Relaxed structures: BaPd2Sn2

In BaPd2Sn2, every Ba atom was replaced by Sr or La. Each began in the structure of BaPd2Sn2, and the atoms and the lattice relaxed within its symmetry.

BaPd2Sn2 (C2/m), relaxed in PBEsol (our DFT code):
{"group": "C2/m", "cell": {"a": 11.381, "b": 4.693, "c": 4.912, "beta": 111.14}, "sites": [["Ba", "2a", 0, 0, 0], ["Pd", "4i", 0.2497, 0, 0.8181], ["Sn", "4i", 0.1468, 0.5, 0.5997]]}

BaPd2Sn2 (C2/m), relaxed in GAM (VASP):
{"group": "C2/m", "cell": {"a": 11.441, "b": 4.938, "c": 5.192, "beta": 112.59}, "sites": [["Ba", "2a", 0, 0, 0], ["Pd", "4i", 0.2489, 0.5, 0.1778], ["Sn", "4i", 0.1497, 0.5, 0.5994]]}

BaPd2Sn2 (C2/m), relaxed in r2SCAN+SOC (our DFT code):
{"group": "C2/m", "cell": {"a": 11.603, "b": 4.743, "c": 4.937, "beta": 111.24}, "sites": [["Ba", "2a", 0, 0, 0], ["Pd", "4i", 0.2493, 0, 0.8141], ["Sn", "4i", 0.1481, 0.5, 0.6044]]}

BaPd2Sn2 (C2/m), relaxed in HSE06 (our DFT code):
{"group": "C2/m", "cell": {"a": 11.381, "b": 4.809, "c": 4.973, "beta": 111.56}, "sites": [["Ba", "2a", 0, 0, 0], ["Pd", "4i", 0.2481, 0, 0.8117], ["Sn", "4i", 0.1498, 0.5, 0.6083]]}

BaPd2Sn2 (C2/m), relaxed in HSEsol (our DFT code):
{"group": "C2/m", "cell": {"a": 11.226, "b": 4.747, "c": 4.916, "beta": 111.31}, "sites": [["Ba", "2a", 0, 0, 0], ["Pd", "4i", 0.248, 0, 0.8133], ["Sn", "4i", 0.149, 0.5, 0.6063]]}

SrPd2Sn2 (C2/m), relaxed in PBEsol (our DFT code):
{"group": "C2/m", "cell": {"a": 11.069, "b": 4.635, "c": 4.885, "beta": 111.54}, "sites": [["Pd", "4i", 0.2485, 0.5, 0.1801], ["Sn", "4i", 0.1433, 0.5, 0.5954], ["Sr", "2a", 0, 0, 0]]}

SrPd2Sn2 (C2/m), relaxed in GAM (VASP):
{"group": "C2/m", "cell": {"a": 11.141, "b": 4.849, "c": 5.156, "beta": 112.93}, "sites": [["Pd", "4i", 0.2464, 0.5, 0.1724], ["Sn", "4i", 0.1473, 0.5, 0.5927], ["Sr", "2a", 0, 0, 0]]}

SrPd2Sn2 (C2/m), relaxed in r2SCAN+SOC (our DFT code):
{"group": "C2/m", "cell": {"a": 11.219, "b": 4.683, "c": 4.892, "beta": 111.65}, "sites": [["Pd", "4i", 0.2495, 0.5, 0.1852], ["Sn", "4i", 0.1429, 0.5, 0.5993], ["Sr", "2a", 0, 0, 0]]}

SrPd2Sn2 (C2/m), relaxed in HSE06 (our DFT code):
{"group": "C2/m", "cell": {"a": 11.058, "b": 4.729, "c": 4.933, "beta": 111.77}, "sites": [["Pd", "4i", 0.249, 0.5, 0.1863], ["Sn", "4i", 0.1449, 0.5, 0.6046], ["Sr", "2a", 0, 0, 0]]}

SrPd2Sn2 (C2/m), relaxed in HSEsol (our DFT code):
{"group": "C2/m", "cell": {"a": 10.95, "b": 4.665, "c": 4.879, "beta": 111.56}, "sites": [["Pd", "4i", 0.2488, 0.5, 0.1849], ["Sn", "4i", 0.1445, 0.5, 0.6029], ["Sr", "2a", 0, 0, 0]]}

LaPd2Sn2 (C2/m), relaxed in GAM (VASP) (doubtful: it relaxed to a cell whose proportions differ from the given one's by over 8%):
{"group": "C2/m", "cell": {"a": 11.012, "b": 4.806, "c": 5.109, "beta": 115.91}, "sites": [["La", "2a", 0, 0, 0], ["Pd", "4i", 0.2498, 0.5, 0.1695], ["Sn", "4i", 0.1437, 0.5, 0.5709]]}

LaPd2Sn2 (C2/m), relaxed in r2SCAN+SOC (our DFT code):
{"group": "C2/m", "cell": {"a": 11.307, "b": 4.642, "c": 4.745, "beta": 111.89}, "sites": [["La", "2a", 0, 0, 0], ["Pd", "4i", 0.248, 0, 0.8059], ["Sn", "4i", 0.1356, 0.5, 0.5938]]}

LaPd2Sn2 (C2/m), relaxed in HSE06 (our DFT code):
{"group": "C2/m", "cell": {"a": 11.273, "b": 4.68, "c": 4.729, "beta": 112.63}, "sites": [["La", "2a", 0, 0, 0], ["Pd", "4i", 0.2465, 0, 0.7971], ["Sn", "4i", 0.1362, 0.5, 0.598]]}

LaPd2Sn2 (C2/m), relaxed in HSEsol (our DFT code):
{"group": "C2/m", "cell": {"a": 11.149, "b": 4.632, "c": 4.688, "beta": 112.58}, "sites": [["La", "2a", 0, 0, 0], ["Pd", "4i", 0.2466, 0, 0.7989], ["Sn", "4i", 0.1363, 0.5, 0.5967]]}
